Relaxed surfaces of Ga3Ti7Rh10 (Cm)

Miller indices refer to the conventional cell with roughly a = 8.8 Å, b = 5.8 Å, c = 11.5 Å, beta = 105.1°. A slab's termination, or an adsorbate's site, needn't be the most stable one. Unless it was free, the lattice is the bulk crystal's, which may come from another functional.

A (001) slab (3 Ga, 10 Rh and 7 Ti atoms), relaxed in RPBE with the first 4 atoms held:
20
Lattice="5.3826 0 0 -2.123 4.9463 0 0 0 23.7399" pbc="T T F"
Ti 4.631 0.496 11.843
Ti 0.911 2.947 11.856
Rh 1.912 0.502 12.003
Rh 3.552 2.991 12.003
Ga 4.936 0.294 7.248
Ti 1.161 2.782 7.353
Rh 2.243 0.299 7.568
Rh 3.869 2.767 7.568
Ti 3.044 1.541 9.62
Rh 0.376 1.568 9.597
Rh 1.967 3.982 9.597
Ti -0.787 4.066 9.621
Rh 0.014 1.764 14.116
Ga 2.701 1.767 14.148
Rh 1.645 4.238 14.116
Ti -1.075 4.256 14.254
Rh 2.06 0.403 16.246
Rh 3.701 2.895 16.246
Ti 0.97 2.908 16.331
Ga 4.767 0.406 16.569

A (001) slab with CO added as an adsorbate (1 C, 3 Ga, 1 O, 10 Rh and 7 Ti atoms), relaxed in RPBE with the first 12 atoms held:
22
Lattice="5.3826 0 0 -2.123 4.9463 0 0 0 23.7399" pbc="T T F"
Ga 4.936 0.294 5.998
Ti 1.161 2.782 6.103
Rh 2.243 0.299 6.318
Rh 3.869 2.767 6.318
Rh 0.376 1.568 8.347
Rh 1.967 3.982 8.347
Ti 3.044 1.541 8.37
Ti -0.787 4.066 8.371
Ti 4.631 0.496 10.593
Ti 0.911 2.947 10.606
Rh 1.912 0.502 10.753
Rh 3.552 2.991 10.753
Rh 0.015 1.749 12.869
Ga 2.671 1.783 12.904
Rh 1.545 4.269 12.938
Ti -1.101 4.242 12.964
Rh 3.724 2.982 14.978
Ti 0.928 2.959 15.102
Ga 4.733 0.441 15.18
Rh 2.077 0.548 15.277
C 2.064 0.789 17.139
O 2.053 0.896 18.296

A (001) slab with CO added as an adsorbate (1 C, 3 Ga, 1 O, 10 Rh and 7 Ti atoms), relaxed in RPBE with the first 12 atoms held:
22
Lattice="5.3826 0 0 -2.123 4.9463 0 0 0 23.7399" pbc="T T F"
Ga 4.936 0.294 5.998
Ti 1.161 2.782 6.103
Rh 2.243 0.299 6.318
Rh 3.869 2.767 6.318
Rh 0.376 1.568 8.347
Rh 1.967 3.982 8.347
Ti 3.044 1.541 8.37
Ti -0.787 4.066 8.371
Ti 4.631 0.496 10.593
Ti 0.911 2.947 10.606
Rh 1.912 0.502 10.753
Rh 3.552 2.991 10.753
Rh 0.015 1.76 12.862
Ga 2.696 1.77 12.9
Rh 1.648 4.238 12.862
Ti -1.031 4.226 12.971
Rh 2.161 0.369 15.047
Rh 3.772 2.814 15.047
Ga 4.858 0.346 15.157
Ti 1.017 2.877 15.159
C 2.342 2.003 16.643
O 2.729 1.748 17.732

A (001) slab with CO added as an adsorbate (1 C, 3 Ga, 1 O, 10 Rh and 7 Ti atoms), relaxed in RPBE with the first 12 atoms held:
22
Lattice="5.3826 0 0 -2.123 4.9463 0 0 0 23.7399" pbc="T T F"
Ga 4.767 0.406 5.921
Rh 2.06 0.403 6.244
Ti 0.97 2.908 6.159
Rh 3.701 2.895 6.244
Ti -1.075 4.256 8.236
Ga 2.701 1.767 8.342
Rh 0.014 1.764 8.374
Rh 1.645 4.238 8.374
Rh 1.912 0.502 10.487
Rh 3.552 2.991 10.487
Ti 4.631 0.496 10.646
Ti 0.911 2.947 10.634
Ti 3.119 1.531 12.819
Ti -0.732 4.002 12.82
Rh 0.497 1.478 12.968
Rh 1.957 3.971 12.96
Rh 3.939 2.715 14.899
Ga 5.022 0.237 15.129
Ti 1.252 2.72 15.137
Rh 2.336 0.236 15.215
C 2.333 0.23 17.097
O 2.328 0.237 18.261
